Relaxed structures from a DFT study of W at the coincidence interface of Ru(0001) with two sheets of graphene

They can include metastable forms and reference structures, such as a clean host or a free molecule. Learned potentials proposed many of the starting structures, and made any amorphous part.

A periodic cell (C64Ru90W), relaxed in r2SCAN+rVV10 with the first 45 atoms held:
155
Lattice="9.4387 2.3355 0 -6.7419 7.0064 0 -5.3935 1.557 21.6788" pbc="T T T"
C 0.652 2.34 15.32
C -6.762 7.011 15.32
C -4.403 7.597 15.32
C -5.752 7.985 15.275
C -1.706 1.754 15.358
C -3.054 2.145 15.386
C -0.696 2.728 15.373
C 3.01 2.925 15.358
C 1.661 3.314 15.373
C -3.391 3.509 15.397
C 5.372 3.507 15.397
C -4.739 3.899 15.386
C 4.023 3.898 15.386
C -5.076 5.262 15.358
C 3.686 5.261 15.397
C -6.424 5.65 15.373
C -4.065 6.236 15.373
C -8.11 7.398 15.373
C -3.393 8.57 15.373
C -1.033 4.089 15.487
C -2.381 4.481 15.474
C 1.326 4.673 15.488
C 2.339 5.649 15.474
C -2.72 5.847 15.488
C 2.005 7.013 15.487
C -2.046 8.182 15.487
C 0.319 8.764 15.488
C -1.033 9.153 15.474
C -0.021 5.062 15.56
C -0.358 6.428 15.624
C -1.71 6.819 15.56
C 0.657 7.403 15.56
Ru -3.054 1.765 18.671
Ru -7.096 4.091 18.667
Ru -4.411 4.089 18.671
Ru -1.71 4.089 18.667
Ru 1.001 4.087 18.668
Ru 3.694 4.088 18.671
Ru -8.449 6.44 18.668
Ru -5.756 6.429 18.675
Ru -3.065 6.421 18.668
Ru -0.358 6.428 18.653
Ru -7.097 8.766 18.675
Ru -4.402 8.759 18.675
Ru -1.707 8.768 18.667
Ru -0.358 0.202 1.168
Ru -1.709 2.538 1.17
Ru 0.989 2.537 1.171
Ru 3.689 2.538 1.165
Ru 6.382 2.537 1.163
Ru -3.056 4.871 1.167
Ru -0.36 4.872 1.171
Ru 2.338 4.873 1.167
Ru 5.034 4.872 1.158
Ru -4.402 7.208 1.167
Ru -1.707 7.211 1.165
Ru 0.991 7.208 1.165
Ru 3.687 7.207 1.168
Ru 0.988 0.975 3.296
Ru -3.06 3.319 3.294
Ru -0.359 3.315 3.312
Ru 2.342 3.321 3.29
Ru 5.037 3.316 3.299
Ru 7.733 3.311 3.289
Ru -4.402 5.649 3.297
Ru -1.712 5.651 3.29
Ru 0.995 5.651 3.291
Ru 3.686 5.651 3.3
Ru -3.057 7.99 3.297
Ru -0.36 7.985 3.298
Ru 2.34 7.987 3.299
Ru -1.72 2.531 5.435
Ru 1 2.533 5.432
Ru 3.687 2.543 5.435
Ru 6.386 2.537 5.434
Ru -3.052 4.867 5.434
Ru -0.357 4.884 5.432
Ru 2.334 4.867 5.434
Ru 5.035 4.872 5.433
Ru -7.105 7.214 5.428
Ru -4.404 7.205 5.431
Ru -1.714 7.206 5.43
Ru 0.993 7.206 5.431
Ru 3.689 7.205 5.438
Ru -5.755 7.965 7.549
Ru -1.706 0.962 7.572
Ru -3.062 3.326 7.569
W -0.364 3.313 7.591
Ru 2.349 3.32 7.572
Ru 5.038 3.303 7.57
Ru -4.397 5.648 7.568
Ru -1.723 5.658 7.582
Ru 1.004 5.653 7.581
Ru 3.671 5.652 7.569
Ru -3.057 7.996 7.563
Ru -0.361 7.981 7.577
Ru 2.342 7.99 7.563
Ru 0.987 2.52 9.619
Ru 2.33 4.849 9.634
Ru -3.066 4.879 9.633
Ru -0.367 4.883 9.617
Ru 5.028 4.867 9.583
Ru -7.085 7.187 9.612
Ru -4.385 7.225 9.615
Ru -1.701 7.214 9.589
Ru 0.989 7.201 9.587
Ru -0.347 9.538 9.625
Ru -1.742 2.53 9.667
Ru 3.708 2.535 9.656
Ru -5.761 4.854 9.656
C -4.392 2.552 11.815
C -5.404 6.641 11.846
C -1.697 1.78 11.905
C 0.671 2.386 11.889
C 3.03 2.94 11.904
C -3.366 3.538 11.904
C 5.387 3.51 11.936
C -5.068 5.275 11.864
C 3.682 5.285 11.897
C -6.778 7.021 11.869
C -4.37 7.598 11.894
C -7.089 8.398 11.861
C -4.725 8.975 11.885
C -2.01 3.152 11.982
C -6.102 4.319 11.954
C 2.666 4.325 11.962
C -3.687 4.9 11.956
C -9.456 7.783 11.996
C -2.368 9.535 12.009
C 0.334 3.742 12.196
C -7.78 6.056 12.207
C -3.033 7.212 12.228
C -1.006 4.126 12.255
C 1.336 4.712 12.275
C -2.694 5.859 12.291
C 1.996 7.039 12.258
C -2.031 8.182 12.297
C 0.318 8.775 12.298
C -1.355 5.472 12.475
C 1.004 6.064 12.47
C -0.688 7.809 12.49
C -0.346 6.448 12.591
Ru -4.404 2.536 20.717
Ru -1.707 2.539 20.713
Ru -5.754 4.869 20.718
Ru -3.056 4.87 20.711
Ru -0.359 4.873 20.706
Ru 2.34 4.872 20.711
Ru -9.798 7.207 20.711
Ru -7.103 7.206 20.713
Ru -4.402 7.204 20.713
Ru -1.706 7.205 20.707
Ru 0.988 7.206 20.707
Ru -5.751 9.545 20.713
Ru -3.052 9.541 20.713

A periodic cell (C64Ru90W), relaxed in r2SCAN+rVV10 with the first 45 atoms held:
155
Lattice="9.4387 2.3355 0 -6.7419 7.0064 0 -5.3935 1.557 21.6788" pbc="T T T"
C 0.652 2.34 15.32
C -6.762 7.011 15.32
C -4.403 7.597 15.32
C -5.752 7.985 15.275
C -1.706 1.754 15.358
C -3.054 2.145 15.386
C -0.696 2.728 15.373
C 3.01 2.925 15.358
C 1.661 3.314 15.373
C -3.391 3.509 15.397
C 5.372 3.507 15.397
C -4.739 3.899 15.386
C 4.023 3.898 15.386
C -5.076 5.262 15.358
C 3.686 5.261 15.397
C -6.424 5.65 15.373
C -4.065 6.236 15.373
C -8.11 7.398 15.373
C -3.393 8.57 15.373
C -1.033 4.089 15.487
C -2.381 4.481 15.474
C 1.326 4.673 15.488
C 2.339 5.649 15.474
C -2.72 5.847 15.488
C 2.005 7.013 15.487
C -2.046 8.182 15.487
C 0.319 8.764 15.488
C -1.033 9.153 15.474
C -0.021 5.062 15.56
C -0.358 6.428 15.624
C -1.71 6.819 15.56
C 0.657 7.403 15.56
Ru -3.054 1.765 18.671
Ru -7.096 4.091 18.667
Ru -4.411 4.089 18.671
Ru -1.71 4.089 18.667
Ru 1.001 4.087 18.668
Ru 3.694 4.088 18.671
Ru -8.449 6.44 18.668
Ru -5.756 6.429 18.675
Ru -3.065 6.421 18.668
Ru -0.358 6.428 18.653
Ru -7.097 8.766 18.675
Ru -4.402 8.759 18.675
Ru -1.707 8.768 18.667
Ru -0.36 0.202 1.167
Ru -1.71 2.537 1.17
Ru 0.988 2.537 1.167
Ru 3.685 2.538 1.17
Ru 6.382 2.539 1.167
Ru -3.058 4.872 1.167
Ru -0.363 4.873 1.167
Ru 2.337 4.872 1.166
Ru 5.033 4.873 1.16
Ru -4.406 7.209 1.167
Ru -1.707 7.209 1.167
Ru 0.988 7.206 1.167
Ru 3.686 7.207 1.17
Ru 0.987 0.98 3.307
Ru -3.059 3.315 3.303
Ru -0.361 3.315 3.298
Ru 2.337 3.317 3.294
Ru 5.032 3.317 3.303
Ru 7.727 3.316 3.294
Ru -4.405 5.649 3.294
Ru -1.709 5.652 3.297
Ru 0.987 5.651 3.297
Ru 3.686 5.65 3.303
Ru -3.058 7.987 3.299
Ru -0.361 7.986 3.297
Ru 2.336 7.987 3.298
Ru -1.71 2.528 5.435
Ru 0.99 2.54 5.432
Ru 3.674 2.541 5.435
Ru 6.388 2.54 5.431
Ru -3.067 4.878 5.431
Ru -0.366 4.87 5.428
Ru 2.333 4.862 5.431
Ru 5.031 4.872 5.438
Ru -7.109 7.21 5.432
Ru -4.407 7.202 5.432
Ru -1.711 7.212 5.428
Ru 0.99 7.206 5.428
Ru 3.691 7.213 5.435
Ru -5.756 7.985 7.548
Ru -1.713 0.976 7.569
Ru -3.05 3.32 7.568
Ru -0.368 3.311 7.557
Ru 2.332 3.317 7.568
Ru 5.03 3.303 7.568
Ru -4.405 5.65 7.569
Ru 0.983 5.646 7.574
Ru -1.713 5.654 7.573
Ru 3.672 5.655 7.568
Ru -3.059 7.991 7.557
Ru -0.358 7.985 7.573
Ru 2.339 7.982 7.557
Ru 0.965 2.541 9.609
Ru 2.318 4.845 9.64
Ru -3.074 4.897 9.639
Ru -0.381 4.875 9.584
W 5.03 4.87 9.573
Ru -7.101 7.186 9.609
Ru -4.393 7.22 9.607
Ru -1.698 7.22 9.584
Ru 0.99 7.188 9.584
Ru -0.334 9.542 9.64
Ru -1.714 2.54 9.68
Ru 3.686 2.534 9.68
Ru -5.758 4.867 9.68
C -5.426 6.611 11.84
C -7.107 8.367 11.84
C -4.746 8.946 11.838
C -1.716 1.751 11.868
C 0.65 2.36 11.866
C -4.411 2.526 11.865
C 3.009 2.914 11.866
C -3.386 3.509 11.9
C 5.367 3.481 11.894
C 2.641 4.299 11.946
C -3.705 4.873 11.947
C -5.088 5.247 11.87
C 3.663 5.257 11.899
C -6.798 6.992 11.866
C -4.389 7.567 11.863
C -9.472 7.746 11.943
C -2.024 3.123 11.964
C -6.122 4.294 11.967
C -2.39 9.501 11.958
C 0.315 3.71 12.211
C -7.8 6.026 12.209
C -3.052 7.182 12.205
C -1.024 4.093 12.268
C 1.316 4.68 12.287
C -2.712 5.829 12.283
C 1.976 7.01 12.268
C -2.049 8.149 12.26
C 0.298 8.743 12.283
C -1.374 5.441 12.48
C 0.984 6.033 12.483
C -0.708 7.779 12.477
C -0.366 6.417 12.596
Ru -4.404 2.536 20.717
Ru -1.708 2.539 20.714
Ru -5.756 4.87 20.714
Ru -3.056 4.87 20.71
Ru -0.359 4.873 20.708
Ru 2.338 4.872 20.71
Ru -9.799 7.207 20.71
Ru -7.104 7.206 20.713
Ru -4.403 7.204 20.713
Ru -1.706 7.206 20.708
Ru 0.987 7.206 20.708
Ru -5.752 9.545 20.713
Ru -3.053 9.54 20.714

A periodic cell (C64Ru90W), relaxed in r2SCAN+rVV10 with the first 45 atoms held:
155
Lattice="9.4387 2.3355 0 -6.7419 7.0064 0 -5.3935 1.557 21.6788" pbc="T T T"
C 0.652 2.34 15.32
C -6.762 7.011 15.32
C -4.403 7.597 15.32
C -5.752 7.985 15.275
C -1.706 1.754 15.358
C -3.054 2.145 15.386
C -0.696 2.728 15.373
C 3.01 2.925 15.358
C 1.661 3.314 15.373
C -3.391 3.509 15.397
C 5.372 3.507 15.397
C -4.739 3.899 15.386
C 4.023 3.898 15.386
C -5.076 5.262 15.358
C 3.686 5.261 15.397
C -6.424 5.65 15.373
C -4.065 6.236 15.373
C -8.11 7.398 15.373
C -3.393 8.57 15.373
C -1.033 4.089 15.487
C -2.381 4.481 15.474
C 1.326 4.673 15.488
C 2.339 5.649 15.474
C -2.72 5.847 15.488
C 2.005 7.013 15.487
C -2.046 8.182 15.487
C 0.319 8.764 15.488
C -1.033 9.153 15.474
C -0.021 5.062 15.56
C -0.358 6.428 15.624
C -1.71 6.819 15.56
C 0.657 7.403 15.56
Ru -3.054 1.765 18.671
Ru -7.096 4.091 18.667
Ru -4.411 4.089 18.671
Ru -1.71 4.089 18.667
Ru 1.001 4.087 18.668
Ru 3.694 4.088 18.671
Ru -8.449 6.44 18.668
Ru -5.756 6.429 18.675
Ru -3.065 6.421 18.668
Ru -0.358 6.428 18.653
Ru -7.097 8.766 18.675
Ru -4.402 8.759 18.675
Ru -1.707 8.768 18.667
Ru -0.358 0.201 1.167
Ru -1.709 2.537 1.17
Ru 0.99 2.537 1.169
Ru 3.688 2.537 1.167
Ru 6.383 2.538 1.164
Ru -3.056 4.87 1.167
Ru -0.36 4.872 1.172
Ru 2.339 4.872 1.167
Ru 5.035 4.872 1.159
Ru -4.403 7.207 1.167
Ru -1.706 7.21 1.168
Ru 0.99 7.207 1.168
Ru 3.687 7.207 1.167
Ru 0.991 0.978 3.302
Ru -3.056 3.315 3.299
Ru -0.36 3.314 3.302
Ru 2.339 3.317 3.294
Ru 5.035 3.316 3.302
Ru 7.73 3.314 3.296
Ru -4.404 5.648 3.295
Ru -1.706 5.65 3.3
Ru 0.991 5.649 3.299
Ru 3.688 5.649 3.299
Ru -3.056 7.988 3.298
Ru -0.359 7.986 3.298
Ru 2.34 7.987 3.297
Ru -1.717 2.537 5.435
Ru 0.998 2.539 5.427
Ru 3.684 2.542 5.438
Ru 6.381 2.535 5.436
Ru -3.061 4.861 5.431
Ru -0.359 4.87 5.435
Ru 2.343 4.861 5.433
Ru 5.037 4.871 5.434
Ru -7.104 7.211 5.425
Ru -4.402 7.201 5.427
Ru -1.703 7.213 5.427
Ru 0.986 7.214 5.427
Ru 3.685 7.204 5.432
Ru -5.75 7.979 7.54
Ru -1.708 0.974 7.564
Ru -3.046 3.316 7.57
Ru -0.366 3.316 7.572
Ru 2.335 3.31 7.573
Ru 5.032 3.303 7.574
Ru 0.99 5.644 7.576
Ru -4.411 5.651 7.562
Ru -1.709 5.65 7.577
Ru 3.682 5.656 7.564
Ru -3.055 7.992 7.551
Ru -0.358 7.983 7.584
Ru 2.343 7.984 7.554
Ru 0.974 2.522 9.614
Ru 2.349 4.842 9.632
Ru -3.091 4.88 9.629
W -0.37 4.868 9.596
Ru 5.039 4.875 9.585
Ru -7.091 7.187 9.606
Ru -4.378 7.225 9.604
Ru -1.698 7.224 9.596
Ru 0.987 7.207 9.595
Ru -0.34 9.533 9.634
Ru -1.73 2.542 9.672
Ru 3.69 2.538 9.663
Ru -5.771 4.846 9.654
C -4.388 2.535 11.806
C -5.401 6.621 11.837
C -7.084 8.377 11.834
C -4.719 8.957 11.841
C -1.694 1.761 11.865
C 0.676 2.369 11.855
C 3.036 2.925 11.88
C -2.004 3.135 11.94
C -3.363 3.521 11.877
C 5.392 3.49 11.916
C -3.684 4.883 11.94
C -5.066 5.257 11.866
C 3.687 5.268 11.906
C -6.774 7.002 11.866
C -4.364 7.578 11.864
C -6.097 4.302 11.974
C 2.671 4.309 11.963
C -9.451 7.76 11.972
C -2.363 9.516 11.993
C 0.34 3.723 12.191
C -0.999 4.109 12.24
C -7.775 6.038 12.219
C -3.028 7.193 12.211
C 1.342 4.693 12.283
C -2.69 5.842 12.278
C 2.002 7.022 12.281
C -2.025 8.163 12.283
C 0.323 8.757 12.303
C -1.349 5.455 12.467
C 1.01 6.045 12.491
C -0.683 7.793 12.498
C -0.341 6.431 12.604
Ru -4.404 2.536 20.717
Ru -1.708 2.538 20.714
Ru -5.755 4.87 20.716
Ru -3.055 4.87 20.71
Ru -0.358 4.873 20.707
Ru 2.34 4.872 20.711
Ru -9.798 7.207 20.712
Ru -7.102 7.206 20.715
Ru -4.403 7.204 20.714
Ru -1.706 7.206 20.708
Ru 0.988 7.206 20.706
Ru -5.751 9.544 20.713
Ru -3.052 9.541 20.714

A slab (C64Ru90W), relaxed in r2SCAN+rVV10 with the first 45 atoms held:
155
Lattice="9.4387 2.3355 0 -6.7419 7.0064 0 0 0 32.23" pbc="T T F"
C 0.99 0.979 9.718
C 2.339 0.591 9.763
C 3.349 1.564 9.815
C 0.652 2.34 9.763
C 9.419 2.34 9.763
C -0.696 2.728 9.815
C 8.071 2.727 9.815
C 3.01 2.925 9.8
C 1.661 3.314 9.815
C 5.372 3.507 9.839
C 4.023 3.898 9.829
C 7.733 4.089 9.8
C 6.385 4.48 9.829
C 3.686 5.261 9.839
C 6.048 5.844 9.839
C -4.065 6.236 9.815
C 4.7 6.234 9.829
C 4.363 7.597 9.8
C 3.015 7.985 9.815
C 4.696 1.176 9.93
C 7.061 1.758 9.931
C 5.709 2.147 9.916
C -1.033 4.089 9.93
C -2.381 4.481 9.916
C 1.326 4.673 9.931
C 2.339 5.649 9.916
C -2.72 5.847 9.931
C 2.005 7.013 9.93
C -0.021 5.062 10.002
C -1.71 6.819 10.002
C 0.657 7.403 10.002
C -0.358 6.428 10.066
Ru -0.355 1.76 13.117
Ru 2.34 1.753 13.117
Ru 5.035 1.762 13.11
Ru -1.71 4.089 13.11
Ru 1.001 4.087 13.111
Ru 3.694 4.088 13.114
Ru 6.385 4.1 13.114
Ru -5.756 6.429 13.117
Ru -3.065 6.421 13.111
Ru -0.358 6.428 13.096
Ru 2.343 6.426 13.11
Ru 5.028 6.424 13.114
Ru 0.99 8.775 13.111
C 2.329 0.605 6.478
C 4.688 1.189 6.507
C -0.368 1.384 6.477
C 7.048 1.773 6.508
C 1.992 1.968 6.477
C 0.643 2.357 6.479
C 9.408 2.357 6.478
C 4.351 2.552 6.497
C 3.003 2.941 6.488
C -2.053 3.136 6.497
C 6.711 3.136 6.497
C 5.363 3.525 6.498
C 0.306 3.719 6.499
C -1.042 4.108 6.508
C 7.722 4.109 6.488
C 2.666 4.303 6.498
C 1.318 4.692 6.509
C -3.739 4.887 6.497
C 5.025 4.887 6.495
C 3.677 5.276 6.498
C -1.379 5.471 6.521
C -2.728 5.86 6.508
C 6.037 5.86 6.498
C 0.98 6.055 6.521
C -0.368 6.444 6.528
C -5.424 6.639 6.477
C 3.34 6.639 6.497
C 1.992 7.028 6.508
C -3.065 7.223 6.498
C 4.351 7.612 6.488
C -0.705 7.807 6.52
C 1.655 8.391 6.498
Ru -1.707 2.538 15.158
Ru 0.992 2.536 15.156
Ru 3.691 2.534 15.158
Ru 6.384 2.536 15.156
Ru 9.079 2.535 15.156
Ru -3.055 4.869 15.156
Ru -0.358 4.872 15.152
Ru 2.341 4.87 15.156
Ru 5.036 4.87 15.167
Ru -4.402 7.203 15.156
Ru -1.704 7.205 15.152
Ru 0.99 7.205 15.152
Ru 3.686 7.203 15.158
Ru -0.357 1.757 17.287
Ru 2.339 1.754 17.287
Ru 5.036 1.755 17.291
Ru -1.707 4.093 17.291
Ru 0.988 4.092 17.286
Ru 3.687 4.091 17.294
Ru 6.384 4.091 17.294
Ru -5.754 6.428 17.287
Ru -3.053 6.428 17.286
Ru -0.358 6.427 17.285
Ru 2.337 6.427 17.291
Ru 5.035 6.427 17.294
Ru 0.99 8.76 17.286
Ru -1.703 2.538 19.417
Ru 0.992 2.533 19.421
Ru 3.688 2.528 19.417
Ru 6.383 2.528 19.417
Ru 9.08 2.536 19.422
Ru -3.05 4.871 19.416
Ru -0.359 4.87 19.425
Ru 2.334 4.872 19.416
Ru 5.035 4.869 19.44
Ru -4.405 7.203 19.421
Ru -1.705 7.205 19.425
Ru 0.99 7.203 19.424
Ru 3.681 7.206 19.416
Ru -0.357 1.761 21.562
Ru 2.342 1.752 21.562
Ru 5.035 1.764 21.56
Ru -1.713 4.088 21.56
Ru 0.992 4.093 21.562
Ru 3.676 4.086 21.552
Ru 6.394 4.085 21.553
Ru -5.757 6.426 21.561
Ru -3.055 6.425 21.562
Ru -0.358 6.427 21.565
Ru 2.345 6.423 21.56
Ru 5.036 6.439 21.552
Ru 0.988 8.764 21.562
Ru -1.695 2.541 23.699
Ru 1.001 2.536 23.696
Ru 3.688 2.523 23.7
Ru 6.38 2.52 23.699
Ru 9.076 2.542 23.696
Ru -3.039 4.873 23.699
Ru -0.366 4.865 23.692
Ru 2.33 4.882 23.699
W 5.036 4.87 23.731
Ru -4.406 7.197 23.696
Ru -1.705 7.216 23.692
Ru 1 7.201 23.692
Ru 3.677 7.212 23.7
Ru 2.345 1.738 25.74
Ru -0.344 1.772 25.74
Ru 5.031 1.76 25.747
Ru -1.707 4.087 25.748
Ru 0.975 4.1 25.738
Ru -5.77 6.433 25.74
Ru -3.041 6.438 25.738
Ru -0.357 6.428 25.732
Ru 2.344 6.43 25.748
Ru 0.992 8.747 25.738
Ru 3.677 4.089 25.761
Ru 6.394 4.085 25.761
Ru 5.038 6.44 25.761

A slab (C64Ru90W), relaxed in r2SCAN+rVV10 with the first 45 atoms held:
155
Lattice="9.4387 2.3355 0 -6.7419 7.0064 0 0 0 32.23" pbc="T T F"
C 0.99 0.979 9.718
C 2.339 0.591 9.763
C 3.349 1.564 9.815
C 0.652 2.34 9.763
C 9.419 2.34 9.763
C -0.696 2.728 9.815
C 8.071 2.727 9.815
C 3.01 2.925 9.8
C 1.661 3.314 9.815
C 5.372 3.507 9.839
C 4.023 3.898 9.829
C 7.733 4.089 9.8
C 6.385 4.48 9.829
C 3.686 5.261 9.839
C 6.048 5.844 9.839
C -4.065 6.236 9.815
C 4.7 6.234 9.829
C 4.363 7.597 9.8
C 3.015 7.985 9.815
C 4.696 1.176 9.93
C 7.061 1.758 9.931
C 5.709 2.147 9.916
C -1.033 4.089 9.93
C -2.381 4.481 9.916
C 1.326 4.673 9.931
C 2.339 5.649 9.916
C -2.72 5.847 9.931
C 2.005 7.013 9.93
C -0.021 5.062 10.002
C -1.71 6.819 10.002
C 0.657 7.403 10.002
C -0.358 6.428 10.066
Ru -0.355 1.76 13.117
Ru 2.34 1.753 13.117
Ru 5.035 1.762 13.11
Ru -1.71 4.089 13.11
Ru 1.001 4.087 13.111
Ru 3.694 4.088 13.114
Ru 6.385 4.1 13.114
Ru -5.756 6.429 13.117
Ru -3.065 6.421 13.111
Ru -0.358 6.428 13.096
Ru 2.343 6.426 13.11
Ru 5.028 6.424 13.114
Ru 0.99 8.775 13.111
C -0.355 1.293 6.473
C 2.005 1.877 6.473
C 0.657 2.266 6.473
C 4.365 2.461 6.494
C 3.016 2.85 6.484
C -2.04 3.045 6.492
C 6.724 3.045 6.494
C 5.376 3.434 6.495
C 0.32 3.629 6.493
C -1.029 4.018 6.502
C 7.736 4.018 6.484
C 2.679 4.213 6.492
C 1.331 4.602 6.502
C -3.726 4.796 6.492
C 5.039 4.796 6.491
C 3.691 5.186 6.494
C -1.366 5.38 6.515
C -2.714 5.769 6.504
C 6.05 5.769 6.493
C 0.994 5.964 6.516
C -0.355 6.353 6.523
C -5.411 6.548 6.474
C 3.353 6.548 6.493
C 2.005 6.937 6.504
C -3.051 7.132 6.495
C -4.4 7.521 6.475
C 4.365 7.521 6.484
C -0.692 7.716 6.518
C -2.04 8.105 6.505
C 1.668 8.3 6.496
C 0.32 8.689 6.505
C 2.679 9.273 6.475
Ru -1.707 2.538 15.159
Ru 0.992 2.536 15.155
Ru 3.69 2.535 15.159
Ru 6.384 2.536 15.156
Ru 9.079 2.535 15.155
Ru -3.055 4.869 15.158
Ru -0.357 4.872 15.152
Ru 2.342 4.869 15.158
Ru 5.035 4.87 15.164
Ru -4.402 7.204 15.156
Ru -1.704 7.204 15.152
Ru 0.989 7.205 15.151
Ru 3.686 7.204 15.158
Ru -0.358 1.756 17.288
Ru 2.338 1.756 17.29
Ru 5.037 1.755 17.289
Ru -1.705 4.093 17.287
Ru 0.989 4.092 17.288
Ru 3.686 4.091 17.298
Ru 6.384 4.091 17.291
Ru -5.752 6.427 17.288
Ru -3.054 6.427 17.286
Ru -0.358 6.427 17.283
Ru 2.337 6.428 17.288
Ru 5.034 6.429 17.292
Ru 0.99 8.761 17.286
Ru -1.706 2.534 19.422
Ru 0.99 2.533 19.422
Ru 3.687 2.532 19.422
Ru 6.384 2.534 19.422
Ru 9.08 2.533 19.424
Ru -3.055 4.871 19.422
Ru -0.36 4.869 19.422
Ru 2.338 4.869 19.422
Ru 5.036 4.869 19.423
Ru -4.404 7.204 19.422
Ru -1.705 7.203 19.422
Ru 0.989 7.206 19.422
Ru 3.686 7.204 19.422
Ru -0.354 1.756 21.563
Ru 2.331 1.758 21.554
Ru 5.043 1.758 21.553
Ru -1.71 4.091 21.558
Ru 0.988 4.084 21.553
Ru 3.687 4.091 21.562
Ru 6.386 4.085 21.555
Ru -5.754 6.423 21.564
Ru -3.054 6.431 21.558
Ru -0.355 6.425 21.558
Ru 2.344 6.433 21.555
Ru 5.03 6.433 21.553
Ru 0.988 8.766 21.564
Ru -1.702 2.533 23.689
Ru 0.995 2.539 23.702
Ru 3.687 2.535 23.695
Ru 6.38 2.535 23.702
Ru 9.082 2.535 23.7
Ru -3.055 4.875 23.684
Ru -0.36 4.866 23.685
Ru 2.34 4.872 23.695
Ru 5.038 4.87 23.695
Ru -4.405 7.204 23.689
Ru -1.7 7.205 23.684
Ru 0.991 7.209 23.689
Ru 3.69 7.201 23.702
Ru 2.319 1.746 25.748
Ru 5.051 1.739 25.749
Ru -0.352 1.775 25.748
Ru -1.713 4.074 25.732
Ru 0.966 4.09 25.749
W 3.688 4.092 25.738
Ru 6.404 4.081 25.748
Ru -5.738 6.414 25.747
Ru -3.067 6.444 25.731
Ru -0.338 6.431 25.732
Ru 2.34 6.45 25.748
Ru 5.046 6.451 25.749
Ru 0.973 8.76 25.748

A slab (C64Ru91W), relaxed in r2SCAN+rVV10 with the first 45 atoms held:
156
Lattice="9.4387 2.3355 0 -6.7419 7.0064 0 0 0 32.23" pbc="T T F"
C 0.99 0.979 9.718
C 2.339 0.591 9.763
C 3.349 1.564 9.815
C 0.652 2.34 9.763
C 9.419 2.34 9.763
C -0.696 2.728 9.815
C 8.071 2.727 9.815
C 3.01 2.925 9.8
C 1.661 3.314 9.815
C 5.372 3.507 9.839
C 4.023 3.898 9.829
C 7.733 4.089 9.8
C 6.385 4.48 9.829
C 3.686 5.261 9.839
C 6.048 5.844 9.839
C -4.065 6.236 9.815
C 4.7 6.234 9.829
C 4.363 7.597 9.8
C 3.015 7.985 9.815
C 4.696 1.176 9.93
C 7.061 1.758 9.931
C 5.709 2.147 9.916
C -1.033 4.089 9.93
C -2.381 4.481 9.916
C 1.326 4.673 9.931
C 2.339 5.649 9.916
C -2.72 5.847 9.931
C 2.005 7.013 9.93
C -0.021 5.062 10.002
C -1.71 6.819 10.002
C 0.657 7.403 10.002
C -0.358 6.428 10.066
Ru -0.355 1.76 13.117
Ru 2.34 1.753 13.117
Ru 5.035 1.762 13.11
Ru -1.71 4.089 13.11
Ru 1.001 4.087 13.111
Ru 3.694 4.088 13.114
Ru 6.385 4.1 13.114
Ru -5.756 6.429 13.117
Ru -3.065 6.421 13.111
Ru -0.358 6.428 13.096
Ru 2.343 6.426 13.11
Ru 5.028 6.424 13.114
Ru 0.99 8.775 13.111
W -4.029 6.199 4.866
C -0.351 1.343 6.48
C 2.009 1.95 6.485
C 0.668 2.323 6.479
C 4.38 2.513 6.504
C 3.022 2.905 6.49
C -2.032 3.09 6.506
C 6.734 3.096 6.497
C 5.387 3.484 6.498
C 0.331 3.681 6.494
C -1.013 4.07 6.516
C 7.744 4.067 6.488
C 2.687 4.264 6.491
C 1.34 4.653 6.501
C 5.053 4.843 6.502
C 3.694 5.235 6.501
C -1.334 5.425 6.54
C 6.065 5.798 6.516
C 1.004 6.013 6.518
C -0.341 6.399 6.537
C -5.412 6.602 6.54
C 3.346 6.583 6.506
C 2.013 6.982 6.512
C -4.393 7.582 6.538
C -0.68 7.772 6.532
C -2.014 8.171 6.526
C 1.674 8.355 6.504
C 0.329 8.742 6.51
C 2.667 9.33 6.488
C -3.714 4.837 6.57
C -2.695 5.817 6.581
C -3.034 7.19 6.571
C 4.366 7.565 6.55
Ru -1.706 2.537 15.158
Ru 0.993 2.536 15.156
Ru 3.69 2.534 15.158
Ru 6.384 2.536 15.156
Ru 9.079 2.535 15.155
Ru -3.055 4.869 15.156
Ru -0.357 4.872 15.15
Ru 2.341 4.87 15.156
Ru 5.036 4.87 15.162
Ru -4.402 7.204 15.156
Ru -1.704 7.204 15.15
Ru 0.989 7.205 15.151
Ru 3.686 7.204 15.158
Ru -0.358 1.757 17.288
Ru 2.339 1.756 17.288
Ru 5.036 1.754 17.287
Ru -1.706 4.093 17.287
Ru 0.989 4.093 17.287
Ru 3.686 4.091 17.29
Ru 6.384 4.091 17.29
Ru -5.752 6.427 17.288
Ru -3.054 6.427 17.287
Ru -0.358 6.427 17.284
Ru 2.337 6.427 17.287
Ru 5.035 6.428 17.29
Ru 0.989 8.761 17.287
Ru -1.707 2.534 19.422
Ru 0.99 2.534 19.421
Ru 3.687 2.533 19.422
Ru 6.384 2.533 19.422
Ru 9.08 2.533 19.421
Ru -3.055 4.869 19.422
Ru -0.358 4.869 19.422
Ru 2.338 4.869 19.422
Ru 5.035 4.869 19.422
Ru -4.403 7.204 19.421
Ru -1.706 7.204 19.422
Ru 0.99 7.204 19.422
Ru 3.686 7.204 19.422
Ru -0.358 1.756 21.558
Ru 2.338 1.756 21.558
Ru 5.035 1.756 21.559
Ru -1.706 4.092 21.559
Ru 0.99 4.091 21.558
Ru 3.687 4.091 21.559
Ru 6.384 4.092 21.559
Ru -5.752 6.427 21.558
Ru -3.055 6.427 21.559
Ru -0.358 6.427 21.558
Ru 2.338 6.427 21.559
Ru 5.035 6.427 21.559
Ru 0.99 8.763 21.559
Ru -1.705 2.535 23.689
Ru 0.991 2.535 23.689
Ru 3.688 2.535 23.689
Ru 6.385 2.534 23.689
Ru 9.082 2.535 23.689
Ru -3.054 4.87 23.689
Ru -0.357 4.87 23.689
Ru 2.34 4.87 23.689
Ru 5.036 4.87 23.689
Ru -4.402 7.205 23.689
Ru -1.705 7.205 23.689
Ru 0.991 7.206 23.689
Ru 3.688 7.206 23.689
Ru -0.358 1.757 25.733
Ru 2.339 1.757 25.733
Ru 5.036 1.757 25.733
Ru -1.706 4.093 25.733
Ru 0.991 4.093 25.733
Ru 3.688 4.093 25.733
Ru 6.384 4.093 25.733
Ru -5.751 6.428 25.733
Ru -3.054 6.428 25.733
Ru -0.358 6.428 25.733
Ru 2.339 6.428 25.733
Ru 5.036 6.428 25.733
Ru 0.991 8.764 25.733
